Relaxed structures from a DFT study of the etch step (*Ge)(*GeH)2GeF + HCl(g) → (*Ge)(*GeH)GeClF + *GeH2 (HCl breaking the Ge-Ge chain bond) on Ge(110), with one H on each top Ge atom

They can include metastable forms, forms that only their symmetry keeps from distorting, and reference structures, such as a clean host or a free molecule. Many lattices were held, and may come from another functional. Learned potentials proposed many of the starting structures, and made any amorphous part.

A slab (1 Cl, 1 F, 60 Ge and 24 H atoms), relaxed in r2SCAN+rVV10 with the first 24 atoms held:
86
Lattice="11.9997 0 0 0 11.3135 0 0 0 27.5" pbc="T T F"
H 2 0.518 6
H 6 0.518 6
H 10 0.518 6
H 0 3.724 6
H 4 3.724 6
H 8 3.724 6
H 2 6.175 6
H 6 6.175 6
H 10 6.175 6
H 0 9.381 6
H 4 9.381 6
H 8 9.381 6
Ge 2 1.414 7.253
Ge 6 1.414 7.253
Ge 10 1.414 7.253
Ge 0 2.828 7.253
Ge 4 2.828 7.253
Ge 8 2.828 7.253
Ge 2 7.071 7.253
Ge 6 7.071 7.253
Ge 10 7.071 7.253
Ge 0 8.485 7.253
Ge 4 8.485 7.253
Ge 8 8.485 7.253
Ge 2.002 0.001 9.237
Ge 10.002 -0.001 9.238
Ge 3.999 4.245 9.237
Ge 7.998 4.246 9.236
Ge 11.998 4.245 9.235
Ge 1.998 5.657 9.238
Ge 5.998 5.658 9.239
Ge 9.999 5.658 9.238
Ge 0.003 9.901 9.237
Ge 3.999 9.899 9.237
Ge 8.003 9.898 9.238
Ge 6.001 11.307 9.229
Ge 1.999 1.412 11.232
Ge 5.999 1.413 11.217
Ge 10.001 1.412 11.233
Ge 0 2.831 11.231
Ge 3.998 2.83 11.234
Ge 8 2.829 11.231
Ge 2 7.063 11.237
Ge 5.997 7.064 11.24
Ge 10.003 7.069 11.234
Ge 0.003 8.487 11.234
Ge 3.998 8.484 11.235
Ge 8 8.482 11.234
Ge 1.997 0.004 13.231
Ge 3.999 4.233 13.243
Ge 8.001 4.249 13.227
Ge 11.998 4.237 13.234
Ge 1.997 5.655 13.24
Ge 5.995 5.659 13.246
Ge 10.005 5.663 13.235
Ge 0.001 9.893 13.238
Ge 3.986 9.887 13.242
Ge 8.007 9.887 13.237
Ge 5.997 11.286 13.196
Ge 10 11.31 13.228
Ge 6.005 1.484 15.106
Ge 1.983 1.408 15.225
Ge 10.005 1.413 15.214
Ge 3.965 2.813 15.24
Ge 8.03 2.828 15.215
Ge 11.996 2.81 15.214
Ge 2.001 7.082 15.219
Ge 5.997 7.09 15.224
Ge 9.996 7.085 15.218
Ge 0 8.468 15.219
Ge 3.996 8.476 15.231
Ge 7.998 8.475 15.225
F 6.055 0.356 16.522
H 1.966 0.493 16.467
H 9.995 0.513 16.473
H 4.008 3.717 16.484
H 7.993 3.714 16.475
H 11.988 3.712 16.472
H 1.995 6.17 16.471
H 6 6.177 16.475
H 9.999 6.17 16.467
H 0.001 9.377 16.473
H 3.987 9.388 16.48
H 8.006 9.391 16.47
H 4.962 0.564 17.865
Cl 4.078 0.861 18.771

A slab (1 Cl, 1 F, 60 Ge and 24 H atoms), relaxed in r2SCAN+rVV10 with the first 24 atoms held:
86
Lattice="11.9997 0 0 0 11.3135 0 0 0 27.5" pbc="T T F"
H 2 0.518 6
H 6 0.518 6
H 10 0.518 6
H 0 3.724 6
H 4 3.724 6
H 8 3.724 6
H 2 6.175 6
H 6 6.175 6
H 10 6.175 6
H 0 9.381 6
H 4 9.381 6
H 8 9.381 6
Ge 2 1.414 7.253
Ge 6 1.414 7.253
Ge 10 1.414 7.253
Ge 0 2.828 7.253
Ge 4 2.828 7.253
Ge 8 2.828 7.253
Ge 2 7.071 7.253
Ge 6 7.071 7.253
Ge 10 7.071 7.253
Ge 0 8.485 7.253
Ge 4 8.485 7.253
Ge 8 8.485 7.253
Ge 2 0.001 9.238
Ge 10.001 0 9.238
Ge 3.996 4.245 9.239
Ge 7.996 4.245 9.235
Ge 11.996 4.245 9.236
Ge 1.996 5.658 9.239
Ge 5.996 5.657 9.239
Ge 9.997 5.657 9.237
Ge 0.001 9.901 9.238
Ge 3.998 9.898 9.238
Ge 8.003 9.898 9.239
Ge 6.001 11.308 9.229
Ge 1.999 1.412 11.234
Ge 5.999 1.415 11.215
Ge 10.001 1.412 11.236
Ge 0 2.832 11.233
Ge 3.998 2.832 11.238
Ge 8 2.83 11.231
Ge 2 7.066 11.237
Ge 5.998 7.065 11.241
Ge 10.002 7.068 11.233
Ge 0.001 8.487 11.235
Ge 3.999 8.485 11.236
Ge 8 8.483 11.237
Ge 1.995 0.002 13.232
Ge 10 0 13.234
Ge 0 4.24 13.235
Ge 3.999 4.234 13.248
Ge 8 4.25 13.227
Ge 2 5.66 13.242
Ge 5.995 5.662 13.249
Ge 10.005 5.662 13.234
Ge -0.001 9.892 13.24
Ge 3.988 9.89 13.241
Ge 8.007 9.89 13.241
Ge 5.997 11.291 13.195
Ge 6.003 1.489 15.104
Ge 1.975 1.404 15.226
Ge 10.006 1.42 15.22
Ge 3.958 2.811 15.245
Ge 8.029 2.831 15.216
Ge 11.997 2.819 15.219
Ge 2.004 7.086 15.223
Ge 5.999 7.093 15.229
Ge 9.998 7.082 15.218
Ge 0 8.467 15.223
Ge 3.999 8.481 15.233
Ge 8.002 8.476 15.229
F 6.063 0.353 16.513
H 1.96 0.489 16.469
H 9.997 0.519 16.478
H 4.001 3.709 16.493
H 7.988 3.722 16.472
H 11.996 3.723 16.474
H 2.001 6.172 16.474
H 6 6.18 16.479
H 10.002 6.166 16.467
H -0.001 9.377 16.476
H 3.989 9.397 16.48
H 8.012 9.388 16.477
H 4.961 0.541 17.837
Cl 4.064 0.81 18.739

A slab (1 Cl, 1 F, 60 Ge and 24 H atoms), relaxed in r2SCAN+rVV10 with the first 24 atoms held:
86
Lattice="11.9997 0 0 0 11.3135 0 0 0 27.5" pbc="T T F"
H 2 0.518 6
H 6 0.518 6
H 10 0.518 6
H 0 3.724 6
H 4 3.724 6
H 8 3.724 6
H 2 6.175 6
H 6 6.175 6
H 10 6.175 6
H 0 9.381 6
H 4 9.381 6
H 8 9.381 6
Ge 2 1.414 7.253
Ge 6 1.414 7.253
Ge 10 1.414 7.253
Ge 0 2.828 7.253
Ge 4 2.828 7.253
Ge 8 2.828 7.253
Ge 2 7.071 7.253
Ge 6 7.071 7.253
Ge 10 7.071 7.253
Ge 0 8.485 7.253
Ge 4 8.485 7.253
Ge 8 8.485 7.253
Ge 2 0.001 9.237
Ge 10.001 0 9.239
Ge 3.996 4.245 9.236
Ge 7.996 4.244 9.236
Ge 11.996 4.243 9.237
Ge 1.995 5.658 9.24
Ge 5.996 5.657 9.237
Ge 9.997 5.656 9.237
Ge 0 9.901 9.236
Ge 3.998 9.9 9.236
Ge 8.003 9.899 9.239
Ge 6.001 11.309 9.232
Ge 2.001 1.411 11.235
Ge 6 1.409 11.223
Ge 10 1.408 11.24
Ge 0 2.827 11.233
Ge 3.999 2.829 11.232
Ge 8 2.826 11.23
Ge 1.997 7.069 11.237
Ge 5.997 7.069 11.234
Ge 10.001 7.068 11.231
Ge 3.997 8.487 11.233
Ge 7.999 8.484 11.238
Ge 11.998 8.491 11.235
Ge 2.001 0.003 13.236
Ge 9.994 0.001 13.244
Ge 0.004 4.235 13.236
Ge 3.998 4.243 13.23
Ge 7.995 4.241 13.227
Ge 10.003 5.648 13.222
Ge 1.997 5.662 13.238
Ge 5.997 5.663 13.236
Ge 3.992 9.889 13.241
Ge 8.002 9.883 13.25
Ge 11.998 9.901 13.237
Ge 5.998 11.293 13.211
Ge 6.001 1.476 15.137
Ge 1.995 1.42 15.224
Ge 10.006 1.425 15.228
Ge 0.003 2.816 15.222
Ge 3.976 2.826 15.221
Ge 8.024 2.832 15.224
Ge 2.005 7.083 15.221
Ge 5.988 7.076 15.225
Ge 10 7.092 15.184
Ge 0.006 8.472 15.216
Ge 3.999 8.477 15.229
Ge 7.986 8.464 15.242
H 10.053 6.148 16.427
F 6.004 0.385 16.538
H 1.997 0.514 16.478
H 10.001 0.522 16.485
H 0.003 3.725 16.477
H 3.995 3.726 16.471
H 7.994 3.737 16.473
H 1.995 6.171 16.473
H 5.976 6.152 16.464
H 3.994 9.388 16.477
H 8.007 9.368 16.494
H 11.986 9.37 16.477
H 8.902 6.12 17.841
Cl 8.099 6.181 18.846

A slab (1 Cl, 1 F, 60 Ge and 24 H atoms), relaxed in r2SCAN+rVV10 with the first 24 atoms held:
86
Lattice="11.9997 0 0 0 11.3135 0 0 0 27.5" pbc="T T F"
H 2 0.518 6
H 6 0.518 6
H 10 0.518 6
H 0 3.724 6
H 4 3.724 6
H 8 3.724 6
H 2 6.175 6
H 6 6.175 6
H 10 6.175 6
H 0 9.381 6
H 4 9.381 6
H 8 9.381 6
Ge 2 1.414 7.253
Ge 6 1.414 7.253
Ge 10 1.414 7.253
Ge 0 2.828 7.253
Ge 4 2.828 7.253
Ge 8 2.828 7.253
Ge 2 7.071 7.253
Ge 6 7.071 7.253
Ge 10 7.071 7.253
Ge 0 8.485 7.253
Ge 4 8.485 7.253
Ge 8 8.485 7.253
Ge 2 -0.001 9.238
Ge 9.999 0 9.236
Ge 3.997 4.247 9.234
Ge 7.998 4.244 9.237
Ge 11.998 4.246 9.234
Ge 1.997 5.659 9.237
Ge 5.998 5.656 9.239
Ge 9.998 5.657 9.239
Ge 3.999 9.897 9.238
Ge 8.002 9.897 9.239
Ge 11.998 9.9 9.237
Ge 6.001 11.307 9.228
Ge 1.999 1.412 11.234
Ge 5.999 1.417 11.212
Ge 10.001 1.413 11.229
Ge 0.001 2.832 11.23
Ge 3.997 2.832 11.229
Ge 8.002 2.831 11.233
Ge 1.994 7.069 11.233
Ge 6 7.064 11.241
Ge 9.999 7.061 11.24
Ge 3.997 8.481 11.234
Ge 8.002 8.482 11.237
Ge 11.995 8.486 11.233
Ge 10.003 0.003 13.226
Ge 0 4.236 13.237
Ge 7.999 4.231 13.244
Ge 3.996 4.252 13.225
Ge 1.992 5.664 13.235
Ge 6.004 5.66 13.249
Ge 10.001 5.655 13.245
Ge 3.991 9.886 13.237
Ge 8.01 9.89 13.239
Ge 11.997 9.892 13.236
Ge 1.998 11.311 13.231
Ge 5.998 11.285 13.184
Ge 5.987 1.482 15.091
Ge 1.991 1.413 15.219
Ge 10.016 1.403 15.22
Ge 0 2.81 15.218
Ge 3.965 2.829 15.208
Ge 8.03 2.804 15.238
Ge 2.006 7.084 15.218
Ge 6.004 7.092 15.228
Ge 9.999 7.085 15.226
Ge 0.002 8.468 15.219
Ge 4.002 8.476 15.228
Ge 8.004 8.48 15.232
F 5.911 0.345 16.501
H 2.006 0.513 16.477
H 10.032 0.483 16.459
H 0 3.712 16.475
H 4.01 3.718 16.465
H 7.986 3.703 16.487
H 2.001 6.168 16.468
H 6.002 6.18 16.48
H 10.004 6.173 16.478
H 0.003 9.38 16.47
H 3.989 9.39 16.475
H 8.012 9.396 16.478
H 7.006 0.505 17.818
Cl 7.891 0.756 18.739

A slab (1 Cl, 1 F, 60 Ge and 24 H atoms), relaxed in r2SCAN+rVV10 with the first 24 atoms held:
86
Lattice="11.9997 0 0 0 11.3135 0 0 0 27.5" pbc="T T F"
H 2 0.518 6
H 6 0.518 6
H 10 0.518 6
H 0 3.724 6
H 4 3.724 6
H 8 3.724 6
H 2 6.175 6
H 6 6.175 6
H 10 6.175 6
H 0 9.381 6
H 4 9.381 6
H 8 9.381 6
Ge 2 1.414 7.253
Ge 6 1.414 7.253
Ge 10 1.414 7.253
Ge 0 2.828 7.253
Ge 4 2.828 7.253
Ge 8 2.828 7.253
Ge 2 7.071 7.253
Ge 6 7.071 7.253
Ge 10 7.071 7.253
Ge 0 8.485 7.253
Ge 4 8.485 7.253
Ge 8 8.485 7.253
Ge 2.011 0.006 9.237
Ge 4.001 4.233 9.248
Ge 7.992 4.241 9.233
Ge 11.996 4.239 9.231
Ge 1.998 5.649 9.231
Ge 5.993 5.659 9.239
Ge 9.998 5.658 9.234
Ge 0.015 9.913 9.225
Ge 4.002 9.898 9.248
Ge 7.994 9.905 9.233
Ge 10.001 11.303 9.229
Ge 6 0.006 9.259
Ge 9.997 1.392 11.224
Ge 3.994 2.806 11.248
Ge 8.008 2.817 11.221
Ge 11.995 2.807 11.213
Ge 1.998 7.061 11.222
Ge 5.984 7.08 11.227
Ge 10.021 7.136 11.18
Ge 0.023 8.52 11.224
Ge 7.988 8.499 11.229
Ge 1.997 1.388 11.256
Ge 5.997 1.401 11.294
Ge 3.982 8.492 11.254
Ge 8.092 4.352 13.109
Ge 4.031 4.222 13.237
Ge 11.987 4.247 13.175
Ge 2.005 5.614 13.193
Ge 6.029 5.649 13.201
Ge 10.065 5.748 13.151
Ge 9.983 11.308 13.236
Ge 1.994 0.005 13.288
Ge 3.962 9.83 13.315
Ge 8.007 9.865 13.267
Ge 11.998 9.9 13.251
Ge 5.983 11.237 13.286
H 6.755 2.553 15.122
Ge 8.199 3.096 15.147
Ge 9.954 1.447 15.194
Ge 1.881 1.474 15.249
Ge 11.917 2.87 15.169
Ge 1.972 6.983 15.187
Ge 6.02 7.012 15.207
Ge 10.022 7.072 15.195
Ge 0.024 8.444 15.21
Ge 8.004 8.423 15.236
Ge 3.862 2.891 15.286
Ge 3.981 8.325 15.267
Ge 5.453 1.042 15.438
F 4.207 11.192 16
H 11.892 3.788 16.415
H 8.262 3.991 16.392
H 1.901 6.054 16.425
H 6.063 6.066 16.434
H 10.045 6.106 16.405
H 1.78 0.629 16.534
H 9.923 0.61 16.49
H 3.922 3.808 16.519
H 0.058 9.335 16.475
H 8.006 9.321 16.493
H 3.943 9.04 16.625
Cl 6.721 0.72 17.193

A slab (1 Cl, 1 F, 60 Ge and 24 H atoms), relaxed in r2SCAN+rVV10 with the first 24 atoms held:
86
Lattice="11.9997 0 0 0 11.3135 0 0 0 27.5" pbc="T T F"
H 2 0.518 6
H 6 0.518 6
H 10 0.518 6
H 0 3.724 6
H 4 3.724 6
H 8 3.724 6
H 2 6.175 6
H 6 6.175 6
H 10 6.175 6
H 0 9.381 6
H 4 9.381 6
H 8 9.381 6
Ge 2 1.414 7.253
Ge 6 1.414 7.253
Ge 10 1.414 7.253
Ge 0 2.828 7.253
Ge 4 2.828 7.253
Ge 8 2.828 7.253
Ge 2 7.071 7.253
Ge 6 7.071 7.253
Ge 10 7.071 7.253
Ge 0 8.485 7.253
Ge 4 8.485 7.253
Ge 8 8.485 7.253
Ge 9.99 0.006 9.238
Ge 0.001 4.238 9.231
Ge 4.006 4.241 9.232
Ge 7.997 4.234 9.248
Ge 2 5.658 9.234
Ge 6.004 5.659 9.238
Ge 10 5.65 9.233
Ge 4.009 9.904 9.236
Ge 7.999 9.9 9.245
Ge 11.985 9.911 9.226
Ge 2 11.301 9.228
Ge 6.002 0.008 9.259
Ge 2.002 1.388 11.225
Ge 0.004 2.805 11.213
Ge 3.991 2.813 11.218
Ge 8.006 2.809 11.25
Ge 1.983 7.134 11.183
Ge 6.016 7.079 11.228
Ge 10 7.063 11.223
Ge 4.015 8.5 11.234
Ge 11.979 8.519 11.225
Ge 6.004 1.402 11.293
Ge 10.001 1.387 11.256
Ge 8.016 8.493 11.251
Ge 3.919 4.338 13.112
Ge 0.016 4.248 13.17
Ge 7.974 4.223 13.24
Ge 5.974 5.646 13.201
Ge 9.999 5.616 13.193
Ge 1.945 5.739 13.153
Ge 2.021 11.306 13.24
Ge 10.006 0.004 13.287
Ge 8.037 9.83 13.313
Ge 0.003 9.901 13.252
Ge 3.997 9.863 13.274
Ge 6.016 11.241 13.286
Ge 2.047 1.449 15.195
Ge 10.12 1.475 15.246
H 5.245 2.599 15.244
Ge 0.084 2.87 15.161
Ge 3.792 3.111 15.168
Ge 5.981 7.006 15.208
Ge 10.029 6.984 15.188
Ge 1.977 7.068 15.193
Ge 3.996 8.416 15.24
Ge 11.978 8.443 15.208
Ge 8.139 2.891 15.29
Ge 8.018 8.323 15.263
Ge 6.551 1.038 15.441
F 7.812 11.194 15.983
H 0.108 3.788 16.407
H 3.643 4.039 16.381
H 1.951 6.111 16.408
H 5.94 6.06 16.434
H 10.102 6.057 16.427
H 2.067 0.613 16.492
H 10.228 0.632 16.531
H 8.079 3.804 16.526
H 3.991 9.309 16.5
H 11.952 9.332 16.475
H 8.051 9.04 16.62
Cl 5.289 0.669 17.191
